Relaxed crystal structures

Y4MnN5 (I4/m), relaxed in r2SCAN:
{"group": "I4/m", "cell": {"a": 7.55, "c": 4.835}, "sites": [["Mn", "2a", 0, 0, 0], ["Y", "8h", 0.204, 0.3991, 0], ["N", "2b", 0, 0, 0.5], ["N", "8h", 0.2909, 0.0976, 0]]}

Y4MnN5 (Immm), relaxed in r2SCAN:
{"group": "Immm", "cell": {"a": 3.376, "b": 3.641, "c": 22.216}, "sites": [["Mn", "2a", 0, 0, 0], ["N", "2d", 0, 0.5, 0], ["N", "4i", 0, 0, 0.0912], ["Y", "4i", 0, 0, 0.4142], ["Y", "4i", 0, 0, 0.1956], ["N", "4i", 0, 0, 0.3053]]}

Y4MnN5 (Cmcm), relaxed in r2SCAN:
{"group": "Cmcm", "cell": {"a": 3.378, "b": 11.226, "c": 15.054}, "sites": [["Y", "4a", 0, 0, 0], ["Y", "8f", 0, 0.2635, 0.0948], ["Y", "4c", 0, 0.5194, 0.25], ["Mn", "4c", 0, 0.7926, 0.25], ["N", "4c", 0, 0.1916, 0.25], ["N", "8f", 0, 0.6386, 0.0405], ["N", "8f", 0, 0.9056, 0.1564]]}

Y4GaN5 (Cmcm), relaxed in r2SCAN:
{"group": "Cmcm", "cell": {"a": 3.375, "b": 11.219, "c": 15.128}, "sites": [["Y", "4a", 0, 0, 0], ["Y", "8f", 0, 0.2651, 0.0943], ["Y", "4c", 0, 0.5189, 0.25], ["Ga", "4c", 0, 0.7937, 0.25], ["N", "4c", 0, 0.1876, 0.25], ["N", "8f", 0, 0.6393, 0.0416], ["N", "8f", 0, 0.9053, 0.1536]]}

Y4MnN5 (Pmmm), relaxed in r2SCAN:
{"group": "Pmmm", "cell": {"a": 3.396, "b": 3.605, "c": 22.292}, "sites": [["N", "1a", 0, 0, 0], ["Y", "1f", 0.5, 0.5, 0], ["Mn", "2q", 0, 0, 0.0872], ["N", "2r", 0, 0.5, 0.0885], ["N", "2q", 0, 0, 0.1781], ["Y", "2t", 0.5, 0.5, 0.1722], ["Y", "2q", 0, 0, 0.282], ["N", "2t", 0.5, 0.5, 0.2816], ["N", "2q", 0, 0, 0.3912], ["Y", "2t", 0.5, 0.5, 0.3908], ["Y", "1c", 0, 0, 0.5], ["N", "1h", 0.5, 0.5, 0.5]]}

Y4MnN5 (Pmmn), relaxed in r2SCAN:
{"group": "Pmmn", "origin": 2, "cell": {"a": 3.401, "b": 3.622, "c": 22.204}, "sites": [["Y", "2a", 0.25, 0.25, 0.0547], ["Y", "2a", 0.25, 0.25, 0.2729], ["Y", "2a", 0.25, 0.25, 0.6176], ["Y", "2a", 0.25, 0.25, 0.836], ["Mn", "2a", 0.25, 0.25, 0.4682], ["N", "2a", 0.25, 0.25, 0.1637], ["N", "2a", 0.25, 0.25, 0.3772], ["N", "2a", 0.25, 0.25, 0.7262], ["N", "2a", 0.25, 0.25, 0.9453], ["N", "2b", 0.25, 0.75, 0.4723]]}

Y4MnN5 (P4/nmm), relaxed in r2SCAN:
{"group": "P4/nmm", "origin": 2, "cell": {"a": 3.504, "c": 23.4}, "sites": [["Mn", "2a", 0.75, 0.25, 0], ["N", "2c", 0.25, 0.25, 0.0293], ["Y", "2c", 0.25, 0.25, 0.1367], ["N", "2c", 0.25, 0.25, 0.2398], ["Y", "2c", 0.25, 0.25, 0.3439], ["N", "2c", 0.25, 0.25, 0.448], ["Y", "2c", 0.25, 0.25, 0.552], ["N", "2c", 0.25, 0.25, 0.6556], ["Y", "2c", 0.25, 0.25, 0.7602], ["N", "2c", 0.25, 0.25, 0.8601]]}

Y4MnN5 (P3m1), relaxed in r2SCAN:
{"group": "P3m1", "cell": {"a": 3.464, "c": 107.226}, "sites": [["N", "1a", 0, 0, 0], ["Y", "1b", "1/3", "2/3", 0.013], ["N", "1c", "2/3", "1/3", 0.026], ["Y", "1a", 0, 0, 0.0393], ["N", "1b", "1/3", "2/3", 0.0524], ["Y", "1c", "2/3", "1/3", 0.0657], ["N", "1a", 0, 0, 0.0787], ["Y", "1b", "1/3", "2/3", 0.092], ["N", "1c", "2/3", "1/3", 0.1051], ["Y", "1a", 0, 0, 0.1184], ["N", "1b", "1/3", "2/3", 0.1314], ["Y", "1c", "2/3", "1/3", 0.1447], ["N", "1a", 0, 0, 0.1578], ["Y", "1b", "1/3", "2/3", 0.1711], ["N", "1c", "2/3", "1/3", 0.1841], ["Y", "1a", 0, 0, 0.1974], ["N", "1b", "1/3", "2/3", 0.2105], ["Y", "1c", "2/3", "1/3", 0.2238], ["N", "1a", 0, 0, 0.2368], ["Y", "1b", "1/3", "2/3", 0.2501], ["N", "1c", "2/3", "1/3", 0.2632], ["Y", "1a", 0, 0, 0.2765], ["N", "1b", "1/3", "2/3", 0.2895], ["Y", "1c", "2/3", "1/3", 0.3028], ["N", "1a", 0, 0, 0.3159], ["Y", "1b", "1/3", "2/3", 0.3292], ["N", "1c", "2/3", "1/3", 0.3422], ["Y", "1a", 0, 0, 0.3555], ["N", "1b", "1/3", "2/3", 0.3686], ["Y", "1c", "2/3", "1/3", 0.3819], ["N", "1a", 0, 0, 0.3949], ["Y", "1b", "1/3", "2/3", 0.4082], ["N", "1c", "2/3", "1/3", 0.4213], ["Y", "1a", 0, 0, 0.4346], ["N", "1b", "1/3", "2/3", 0.4477], ["Y", "1c", "2/3", "1/3", 0.4609], ["N", "1a", 0, 0, 0.474], ["Y", "1b", "1/3", "2/3", 0.4873], ["N", "1c", "2/3", "1/3", 0.5004], ["Y", "1a", 0, 0, 0.5137], ["N", "1b", "1/3", "2/3", 0.5267], ["Y", "1c", "2/3", "1/3", 0.54], ["N", "1a", 0, 0, 0.5531], ["Y", "1b", "1/3", "2/3", 0.5664], ["N", "1c", "2/3", "1/3", 0.5794], ["Y", "1a", 0, 0, 0.5927], ["N", "1b", "1/3", "2/3", 0.6058], ["Y", "1c", "2/3", "1/3", 0.6191], ["N", "1a", 0, 0, 0.6321], ["Y", "1b", "1/3", "2/3", 0.6454], ["N", "1c", "2/3", "1/3", 0.6585], ["Y", "1a", 0, 0, 0.6718], ["N", "1b", "1/3", "2/3", 0.6848], ["Y", "1c", "2/3", "1/3", 0.6981], ["N", "1a", 0, 0, 0.7112], ["Y", "1b", "1/3", "2/3", 0.7245], ["N", "1c", "2/3", "1/3", 0.7375], ["Y", "1a", 0, 0, 0.7508], ["N", "1b", "1/3", "2/3", 0.7639], ["Y", "1c", "2/3", "1/3", 0.7772], ["N", "1a", 0, 0, 0.7902], ["Y", "1b", "1/3", "2/3", 0.8035], ["N", "1c", "2/3", "1/3", 0.8165], ["Y", "1a", 0, 0, 0.83], ["N", "1b", "1/3", "2/3", 0.8411], ["Mn", "1b", "1/3", "2/3", 0.8573], ["N", "1c", "2/3", "1/3", 0.8605], ["Mn", "1c", "2/3", "1/3", 0.8783], ["N", "1b", "1/3", "2/3", 0.8785], ["Mn", "1b", "1/3", "2/3", 0.8968], ["N", "1c", "2/3", "1/3", 0.8973], ["Mn", "1c", "2/3", "1/3", 0.9156], ["N", "1b", "1/3", "2/3", 0.9156], ["Mn", "1b", "1/3", "2/3", 0.9342], ["N", "1c", "2/3", "1/3", 0.9344], ["Mn", "1c", "2/3", "1/3", 0.9531], ["N", "1b", "1/3", "2/3", 0.9526], ["Mn", "1b", "1/3", "2/3", 0.9714], ["N", "1c", "2/3", "1/3", 0.9721], ["Mn", "1c", "2/3", "1/3", 0.9908]]}

Y4MnN5 (C2/m), relaxed in r2SCAN:
{"group": "C2/m", "cell": {"a": 25.068, "b": 3.396, "c": 13.983, "beta": 114.93}, "sites": [["N", "2a", 0, 0, 0], ["Mn", "4i", 0.0787, 0, 0.0268], ["N", "4i", 0.1586, 0, 0.0498], ["Mn", "4i", 0.2376, 0, 0.0775], ["N", "4i", 0.7858, 0, 0.0807], ["Y", "4i", 0.3695, 0, 0.0933], ["N", "4i", 0.9443, 0, 0.1293], ["Y", "4i", 0.5214, 0, 0.1423], ["N", "4i", 0.1013, 0, 0.1819], ["Y", "4i", 0.6754, 0, 0.1951], ["N", "4i", 0.2557, 0, 0.2359], ["Y", "4i", 0.8274, 0, 0.267], ["N", "4i", 0.399, 0, 0.2834], ["Y", "4i", 0.9736, 0, 0.3089], ["N", "4i", 0.5487, 0, 0.3345], ["Y", "4i", 0.1244, 0, 0.3598], ["N", "4i", 0.7006, 0, 0.3894], ["Y", "4i", 0.275, 0, 0.4205], ["N", "4i", 0.851, 0, 0.4499], ["Y", "4i", 0.4263, 0, 0.4786], ["N", "2c", 0, 0, 0.5]]}

Y4MnN5 (C2/m), relaxed in r2SCAN:
{"group": "C2/m", "cell": {"a": 11.381, "b": 3.397, "c": 14.129, "beta": 99.37}, "sites": [["N", "2a", 0, 0, 0], ["Mn", "4i", 0.1743, 0, 0.0528], ["N", "4i", 0.7911, 0, 0.0794], ["Y", "4i", 0.4676, 0, 0.1186], ["N", "4i", 0.1196, 0, 0.1849], ["Y", "4i", 0.7639, 0, 0.237], ["N", "4i", 0.4122, 0, 0.2845], ["Y", "4i", 0.0576, 0, 0.3381], ["N", "4i", 0.7054, 0, 0.3949], ["Y", "4i", 0.3533, 0, 0.4482], ["N", "2c", 0, 0, 0.5]]}

Y4MnN5 (C2/m), relaxed in r2SCAN:
{"group": "C2/m", "cell": {"a": 18.141, "b": 3.39, "c": 13.59, "beta": 104.48}, "sites": [["Mn", "2a", 0, 0, 0], ["N", "4i", 0.1073, 0, 0.0333], ["Mn", "4i", 0.2165, 0, 0.068], ["N", "4i", 0.7883, 0, 0.0808], ["Y", "4i", 0.3987, 0, 0.1016], ["N", "4i", 0.0013, 0, 0.1465], ["Y", "4i", 0.6071, 0, 0.1696], ["N", "4i", 0.2102, 0, 0.2189], ["Y", "4i", 0.8053, 0, 0.2561], ["N", "4i", 0.4034, 0, 0.2838], ["Y", "4i", 0.0027, 0, 0.3171], ["N", "4i", 0.6027, 0, 0.3532], ["Y", "4i", 0.2012, 0, 0.3917], ["N", "4i", 0.8022, 0, 0.4313], ["Y", "4i", 0.4019, 0, 0.4671], ["N", "2c", 0, 0, 0.5]]}

Y4MnN5 (C2/m), relaxed in r2SCAN:
{"group": "C2/m", "cell": {"a": 11.379, "b": 3.396, "c": 28.273, "beta": 99.39}, "sites": [["N", "2a", 0, 0, 0], ["Y", "4i", 0.6466, 0, 0.0242], ["N", "4i", 0.2915, 0, 0.0517], ["Y", "4i", 0.944, 0, 0.0847], ["N", "4i", 0.6194, 0, 0.1035], ["Mn", "4i", 0.2364, 0, 0.117], ["N", "4i", 0.4111, 0, 0.1437], ["Mn", "4i", 0.5855, 0, 0.1699], ["N", "4i", 0.2019, 0, 0.1831], ["Y", "4i", 0.8787, 0, 0.2029], ["N", "4i", 0.5309, 0, 0.2359], ["Y", "4i", 0.175, 0, 0.2619], ["N", "4i", 0.8234, 0, 0.2858], ["Y", "4i", 0.4689, 0, 0.3127], ["N", "4i", 0.1168, 0, 0.3409], ["Y", "4i", 0.7644, 0, 0.3673], ["N", "4i", 0.4109, 0, 0.3933], ["Y", "4i", 0.0582, 0, 0.4198], ["N", "4i", 0.7058, 0, 0.4467], ["Y", "4i", 0.353, 0, 0.4735], ["N", "2c", 0, 0, 0.5]]}

Y4MnN5 (P-1), relaxed in r2SCAN:
{"group": "P-1", "cell": {"a": 3.441, "b": 6.057, "c": 27.647, "alpha": 92.83, "beta": 93.23, "gamma": 105.85}, "sites": [["Y", "2i", 0.0704, 0.4401, 0.6525], ["Y", "2i", 0.1016, 0.3214, 0.8663], ["Y", "2i", 0.1391, 0.2072, 0.0802], ["Y", "2i", 0.1711, 0.0905, 0.294], ["Y", "2i", 0.3303, 0.9649, 0.5982], ["Y", "2i", 0.3423, 0.85, 0.8128], ["Y", "2i", 0.3797, 0.7357, 0.0267], ["Y", "2i", 0.4159, 0.6211, 0.2407], ["Mn", "2i", 0.1285, 0.8139, 0.4838], ["Mn", "2i", 0.3237, 0.435, 0.4442], ["N", "1a", 0, 0, 0], ["N", "1g", 0, 0.5, 0.5], ["N", "2i", 0.0387, 0.8855, 0.2139], ["N", "2i", 0.1997, 0.6434, 0.7327], ["N", "2i", 0.2404, 0.5286, 0.9465], ["N", "2i", 0.2402, 0.7102, 0.421], ["N", "2i", 0.2418, 0.1244, 0.4658], ["N", "2i", 0.279, 0.4144, 0.1605], ["N", "2i", 0.3127, 0.2934, 0.3734], ["N", "2i", 0.4377, 0.1689, 0.6795], ["N", "2i", 0.4806, 0.0571, 0.893]]}

Y4MnN5 (C2/m), relaxed in r2SCAN+U:
{"group": "C2/m", "cell": {"a": 11.422, "b": 3.403, "c": 14.147, "beta": 99.39}, "sites": [["N", "2a", 0, 0, 0], ["Mn", "4i", 0.1743, 0, 0.0531], ["N", "4i", 0.7934, 0, 0.0808], ["Y", "4i", 0.4675, 0, 0.1196], ["N", "4i", 0.1195, 0, 0.1859], ["Y", "4i", 0.7641, 0, 0.2376], ["N", "4i", 0.4123, 0, 0.285], ["Y", "4i", 0.0577, 0, 0.3385], ["N", "4i", 0.7055, 0, 0.3952], ["Y", "4i", 0.3533, 0, 0.4483], ["N", "2c", 0, 0, 0.5]]}
